Relaxed structures: Ra2IrNiO6

In Ra2IrNiO6, one Ni atom in 4 was replaced by Cu or Au. All runs used one cell of 40 atoms, in which the atoms and the lattice relaxed.

Ra2IrNiO6 (Fm-3m), spin-polarized, relaxed in r2SCAN:
{"group": "Fm-3m", "cell": {"a": 8.16}, "sites": [["Ir", "4b", 0, 0, 0.5], ["Ni", "4a", 0, 0, 0], ["O", "24e", 0, 0, 0.2599], ["Ra", "8c", 0.25, 0.25, 0.25]]}

Ra2IrNiO6 (Fm-3m), spin-polarized, relaxed in PBEsol:
{"group": "Fm-3m", "cell": {"a": 8.079}, "sites": [["Ir", "4b", 0, 0, 0.5], ["Ni", "4a", 0, 0, 0], ["O", "24e", 0, 0, 0.2576], ["Ra", "8c", 0.25, 0.25, 0.25]]}

Ra2IrNiO6 (Fm-3m), spin-polarized, relaxed in r2SCAN+rVV10:
{"group": "Fm-3m", "cell": {"a": 8.124}, "sites": [["Ir", "4b", 0, 0, 0.5], ["Ni", "4a", 0, 0, 0], ["O", "24e", 0, 0, 0.2592], ["Ra", "8c", 0.25, 0.25, 0.25]]}

Cu substituting for Ni in Ra2IrNiO6 (Fm-3m), 1 in 4, spin-polarized, relaxed in r2SCAN (doubtful: the cell's symmetry or starting geometry may have kept it from a lower structure):
{"group": "Pm-3m", "cell": {"a": 8.169}, "sites": [["Cu", "1a", 0, 0, 0], ["Ir", "1b", 0.5, 0.5, 0.5], ["Ir", "3d", 0, 0, 0.5], ["Ni", "3c", 0, 0.5, 0.5], ["O", "6e", 0, 0, 0.2609], ["O", "6f", 0.2601, 0.5, 0.5], ["O", "12h", 0, 0.2399, 0.5], ["Ra", "8g", 0.2497, 0.2497, 0.2497]]}

Cu substituting for Ni in Ra2IrNiO6 (Fm-3m), 1 in 4, spin-polarized, relaxed in PBEsol (doubtful: the cell's symmetry or starting geometry may have kept it from a lower structure):
{"group": "Pm-3m", "cell": {"a": 8.094}, "sites": [["Cu", "1a", 0, 0, 0], ["Ir", "1b", 0.5, 0.5, 0.5], ["Ir", "3d", 0, 0, 0.5], ["Ni", "3c", 0, 0.5, 0.5], ["O", "6e", 0, 0, 0.2604], ["O", "6f", 0.2581, 0.5, 0.5], ["O", "12h", 0, 0.2421, 0.5], ["Ra", "8g", 0.2497, 0.2497, 0.2497]]}

Cu substituting for Ni in Ra2IrNiO6 (Fm-3m), 1 in 4, spin-polarized, relaxed in r2SCAN+rVV10 (doubtful: the cell's symmetry or starting geometry may have kept it from a lower structure):
{"group": "Pm-3m", "cell": {"a": 8.132}, "sites": [["Cu", "1a", 0, 0, 0], ["Ir", "1b", 0.5, 0.5, 0.5], ["Ir", "3d", 0, 0, 0.5], ["Ni", "3c", 0, 0.5, 0.5], ["O", "6e", 0, 0, 0.26], ["O", "6f", 0.2595, 0.5, 0.5], ["O", "12h", 0, 0.2408, 0.5], ["Ra", "8g", 0.2498, 0.2498, 0.2498]]}

Au substituting for Ni in Ra2IrNiO6 (Fm-3m), 1 in 4, spin-polarized, relaxed in r2SCAN (doubtful: the cell's symmetry or starting geometry may have kept it from a lower structure):
{"group": "Pm-3m", "cell": {"a": 8.237}, "sites": [["Au", "1a", 0, 0, 0], ["Ir", "1b", 0.5, 0.5, 0.5], ["Ir", "3d", 0, 0, 0.5], ["Ni", "3c", 0, 0.5, 0.5], ["O", "6e", 0, 0, 0.2667], ["O", "6f", 0.2613, 0.5, 0.5], ["O", "12h", 0, 0.2394, 0.5], ["Ra", "8g", 0.2511, 0.2511, 0.2511]]}

Au substituting for Ni in Ra2IrNiO6 (Fm-3m), 1 in 4, spin-polarized, relaxed in PBEsol (doubtful: the cell's symmetry or starting geometry may have kept it from a lower structure):
{"group": "Pm-3m", "cell": {"a": 8.156}, "sites": [["Au", "1a", 0, 0, 0], ["Ir", "1b", 0.5, 0.5, 0.5], ["Ir", "3d", 0, 0, 0.5], ["Ni", "3c", 0, 0.5, 0.5], ["O", "6e", 0, 0, 0.2639], ["O", "6f", 0.2587, 0.5, 0.5], ["O", "12h", 0, 0.2413, 0.5], ["Ra", "8g", 0.2518, 0.2518, 0.2518]]}

Au substituting for Ni in Ra2IrNiO6 (Fm-3m), 1 in 4, spin-polarized, relaxed in r2SCAN+rVV10 (doubtful: the cell's symmetry or starting geometry may have kept it from a lower structure):
{"group": "Pm-3m", "cell": {"a": 8.199}, "sites": [["Au", "1a", 0, 0, 0], ["Ir", "1b", 0.5, 0.5, 0.5], ["Ir", "3d", 0, 0, 0.5], ["Ni", "3c", 0, 0.5, 0.5], ["O", "6e", 0, 0, 0.2659], ["O", "6f", 0.2606, 0.5, 0.5], ["O", "12h", 0, 0.2401, 0.5], ["Ra", "8g", 0.2511, 0.2511, 0.2511]]}
